Relaxed structures from a DFT study of one Rh atom on free-standing graphene with a six-atom hole (one ring) whose 6 rim atoms are replaced by N

They can include metastable forms and reference structures, such as a clean host or a free molecule. Learned potentials proposed many of the starting structures, and made any amorphous part.

A slab (C60N6Rh), relaxed in r2SCAN+rVV10:
67
Lattice="14.7285 0 0 -7.3642 12.7552 0 0 0 14" pbc="T T F"
Rh 13.737 0.003 0.016
C 3.619 0.738 0.015
C 6.124 0.707 0.015
C 8.588 0.706 0.018
C 11.057 0.712 0.021
N 2.459 1.416 0.016
C 4.885 1.413 0.014
C 7.355 1.418 0.016
C 9.824 1.412 0.019
N 12.28 1.352 0.021
C 12.306 2.734 0.02
N 0.006 2.797 0.018
C 2.458 2.757 0.016
C 4.9 2.831 0.015
C 7.363 2.837 0.015
C 9.829 2.826 0.019
C -1.163 3.474 0.019
C 1.175 3.482 0.017
C 3.668 3.53 0.016
C 6.134 3.549 0.015
C 8.597 3.545 0.017
C 11.077 3.5 0.019
C -1.215 4.915 0.019
C 1.226 4.921 0.018
C 11.063 4.932 0.019
C 3.682 4.956 0.017
C 6.139 4.969 0.016
C 8.595 4.966 0.017
C -2.444 5.644 0.019
C 0.005 5.639 0.018
C 2.456 5.659 0.018
C 4.909 5.682 0.017
C 7.367 5.685 0.016
C 9.829 5.667 0.018
C -2.453 7.071 0.018
C 0.006 7.069 0.018
C 2.467 7.087 0.019
C 4.919 7.109 0.018
C 7.367 7.114 0.017
C 9.82 7.096 0.018
C -3.682 7.799 0.018
C -1.224 7.784 0.017
C 1.231 7.788 0.018
C 3.699 7.819 0.019
C 6.146 7.84 0.018
C 8.588 7.834 0.018
C -3.694 9.223 0.017
C -1.227 9.205 0.016
C 1.235 9.209 0.018
C 3.715 9.253 0.02
C 6.197 9.278 0.019
C 8.536 9.276 0.018
C -2.464 9.924 0.016
C 0 9.917 0.017
C 2.465 9.927 0.02
C -4.908 9.999 0.017
C 4.94 10.014 0.02
N 7.368 9.961 0.019
N -4.902 11.339 0.016
C -2.477 11.341 0.015
C -0.006 11.337 0.016
C 2.462 11.342 0.02
N 4.914 11.401 0.02
C -3.745 12.016 0.015
C -1.241 12.047 0.015
C 1.223 12.049 0.018
C 3.693 12.04 0.021

A slab (C60N6Rh), relaxed in r2SCAN+rVV10:
67
Lattice="14.7285 0 0 -7.3642 12.7552 0 0 0 14" pbc="T T F"
C 3.604 0.713 0.019
C 6.133 0.692 0.019
C 8.629 0.697 0.019
C 11.154 0.72 0.019
Rh 14.233 0.844 0.022
N 2.427 1.382 0.02
C 4.879 1.389 0.019
C 7.376 1.398 0.019
C 9.876 1.4 0.019
N 12.338 1.433 0.02
C 2.433 2.738 0.02
N -0.047 2.788 0.02
C 4.892 2.806 0.019
C 7.366 2.817 0.018
C 9.836 2.819 0.019
C 12.28 2.812 0.02
C -1.211 3.525 0.02
C 1.166 3.459 0.02
C 3.653 3.501 0.019
C 6.129 3.521 0.018
C 8.597 3.526 0.018
C 11.058 3.53 0.019
C -1.222 4.941 0.02
C 1.213 4.899 0.02
C 3.672 4.929 0.019
C 6.135 4.942 0.018
C 8.594 4.949 0.018
C 11.052 4.953 0.019
C 0.005 5.645 0.02
C 2.447 5.631 0.019
C -2.454 5.659 0.02
C 4.903 5.651 0.019
C 7.363 5.657 0.018
C 9.819 5.665 0.019
C -2.452 7.081 0.02
C 0.012 7.069 0.02
C 2.465 7.064 0.02
C 4.918 7.077 0.019
C 7.367 7.085 0.019
C 9.819 7.087 0.019
C -3.684 7.795 0.02
C -1.219 7.785 0.02
C 1.24 7.783 0.02
C 3.696 7.787 0.019
C 6.146 7.802 0.019
C 8.587 7.806 0.019
C -3.691 9.218 0.02
C -1.216 9.204 0.02
C 1.25 9.204 0.02
C 3.72 9.221 0.019
C 6.211 9.237 0.019
C 8.539 9.241 0.019
C -2.457 9.916 0.02
C 0.016 9.912 0.02
C 2.487 9.92 0.02
N 7.373 9.906 0.019
C -4.91 9.978 0.02
C 4.941 9.985 0.019
N -4.902 11.32 0.02
C -2.466 11.332 0.02
C 0.019 11.332 0.02
C 2.504 11.339 0.02
N 4.95 11.339 0.019
C -3.744 11.995 0.02
C -1.226 12.033 0.019
C 1.259 12.038 0.019
C 3.779 12.014 0.019

A slab (C60N6Rh, net moment 2 μB), relaxed in r2SCAN+rVV10:
67
Lattice="14.7285 0 0 -7.3642 12.7552 0 0 0 14" pbc="T T F"
Rh 13.734 0.009 7
C 3.615 0.739 7.001
C 6.12 0.708 7.001
C 8.584 0.707 6.999
C 11.053 0.713 6.999
N 2.455 1.416 7.001
C 4.881 1.414 7.001
C 7.351 1.418 7
C 9.82 1.413 6.999
N 12.276 1.354 7
C 12.301 2.736 7
N 0.002 2.798 7.001
C 2.454 2.757 7.001
C 4.896 2.831 7.001
C 7.359 2.837 7
C 9.825 2.827 6.999
C -1.167 3.475 7.001
C 1.171 3.483 7.001
C 3.664 3.53 7.001
C 6.131 3.55 7
C 8.593 3.546 6.999
C 11.073 3.502 7
C -1.219 4.917 7
C 1.223 4.922 7.001
C 11.059 4.933 7
C 3.678 4.957 7.001
C 6.136 4.97 7
C 8.591 4.966 7
C -2.448 5.645 7
C 0.001 5.641 7.001
C 2.452 5.66 7.001
C 4.906 5.682 7
C 7.363 5.686 7
C 9.825 5.668 7
C -2.456 7.072 7
C 0.002 7.071 7
C 2.463 7.088 7
C 4.916 7.11 7
C 7.364 7.115 7
C 9.816 7.097 7
C -3.686 7.799 7.001
C -1.227 7.785 7
C 1.228 7.789 7
C 3.695 7.82 6.999
C 6.143 7.84 6.999
C 8.585 7.834 7
C -3.698 9.224 7.001
C -1.23 9.206 7
C 1.232 9.21 7
C 3.712 9.254 6.999
C 6.194 9.278 7
C 8.532 9.276 7.001
C -2.468 9.925 7.001
C -0.004 9.918 7
C 2.462 9.928 6.999
C -4.912 9.999 7.001
C 4.936 10.015 6.999
N 7.365 9.961 7.001
N -4.906 11.339 7.001
C -2.481 11.342 7.001
C -0.01 11.338 7
C 2.458 11.342 6.999
N 4.91 11.402 6.999
C -3.748 12.017 7.001
C -1.244 12.048 7.001
C 3.69 12.04 6.999
C 1.22 12.05 6.999
